Relaxed surfaces of Re2O7 (R-3)

Miller indices refer to the conventional cell with roughly a = 8.0 Å, c = 7.5 Å. A slab's termination, or an adsorbate's site, needn't be the most stable one. Unless it was free, the lattice is the bulk crystal's, which may come from another functional.

A (21-34) slab (49 O and 14 Re atoms), relaxed in r2SCAN with the first 37 atoms held:
63
Lattice="5.2633 0 0 1.3179 17.2076 0 0 0 29.7849" pbc="T T F"
O 0.752 6.888 11.842
Re 2.358 7.434 11.848
O 2.319 9.131 11.827
O 3.945 11.776 11.756
O 2.416 1.943 11.965
O 4.816 16.628 13.115
Re 4.874 11.137 13.232
O 1.217 11.683 13.238
O 3.286 6.795 13.324
O 4.913 9.441 13.252
O 5.356 1.907 13.41
Re 1.699 2.453 13.416
O 1.66 4.15 13.396
O 3.075 14.17 13.533
O 4.157 11.647 14.683
O 4.254 4.46 14.821
Re 4.215 6.156 14.8
O 0.558 6.703 14.806
O 2.627 1.814 14.892
O 6.015 14.134 14.979
Re 2.358 14.68 14.984
O 2.319 16.377 14.964
O 2.416 9.189 15.102
O 3.498 6.666 16.251
Re 3.556 1.175 16.369
O 5.162 1.722 16.374
O 4.913 16.687 16.389
O 5.356 9.153 16.547
O 1.66 11.396 16.532
O 3.286 14.041 16.461
Re 1.699 9.699 16.553
O 1.757 4.208 16.67
O 2.839 1.686 17.82
Re 4.215 13.402 17.937
O 5.821 13.949 17.943
O 2.627 9.06 18.029
O 4.254 11.706 17.958
O 2.732 0.509 7.615
O 4.178 14.999 7.687
Re 3.661 16.362 8.547
O 1.963 16.327 8.688
O 3.767 11.828 8.865
O 3.089 14.129 10.209
O 4.543 16.598 10.195
O 1.423 11.92 10.263
Re 3.043 12.423 10.267
O 3.098 6.902 10.424
O 1.837 16.727 11.615
Re 5.53 16.086 11.673
O 5.667 14.393 11.757
O 0.906 6.443 18.028
Re 1.043 4.75 18.112
O 4.736 4.109 18.169
O 3.475 13.935 19.361
Re 3.53 8.414 19.518
O 5.149 8.916 19.521
O 2.03 4.239 19.589
O 3.484 6.707 19.576
O 2.806 9.009 20.92
O 4.61 4.51 21.097
Re 2.912 4.474 21.238
O 2.395 5.838 22.098
O 2.523 3.12 22.169

A (11-23) slab (35 O and 10 Re atoms), relaxed in r2SCAN with the first 25 atoms held:
45
Lattice="5.2633 0 0 0.659 12.3269 0 0 0 29.1172" pbc="T T F"
O 2.416 3.55 11.639
Re 4.215 0.504 11.726
O 4.913 11.151 11.962
O 3.286 8.536 12.369
O 1.66 5.921 12.777
Re 1.699 4.241 13.013
O 3.498 1.194 13.1
O 5.356 3.698 13.077
O 2.416 11.136 13.828
Re 4.215 8.09 13.915
O 0.558 8.633 13.851
O 4.254 6.41 14.151
O 2.627 3.795 14.559
O 1.001 1.18 14.966
Re 1.699 11.827 15.202
O 3.498 8.781 15.289
O 5.356 11.284 15.266
O 5.162 3.892 16.04
O 1.757 6.396 16.017
Re 3.556 3.349 16.104
O 3.595 1.669 16.34
O 2.627 11.381 16.748
O 1.001 8.766 17.156
Re 1.04 7.086 17.392
O 2.839 4.04 17.479
O 2.781 1.669 7.469
O 3.547 11.31 7.93
Re 2.384 0.461 8.582
O 0.688 0.455 8.739
O 3.116 8.265 9.49
O 3.263 0.9 10.188
O 2.392 10.693 10.552
Re 2.38 9.007 10.814
O 0.769 8.48 10.871
O 0.551 1.066 11.641
O 4.704 6.524 17.476
O 5.145 11.437 18.246
Re 3.533 10.91 18.303
O 3.522 9.224 18.565
O 1.992 6.691 18.929
O 2.798 11.652 19.627
O 4.567 7.135 20.378
Re 2.871 7.129 20.535
O 2.367 8.608 21.187
O 2.474 5.921 21.649
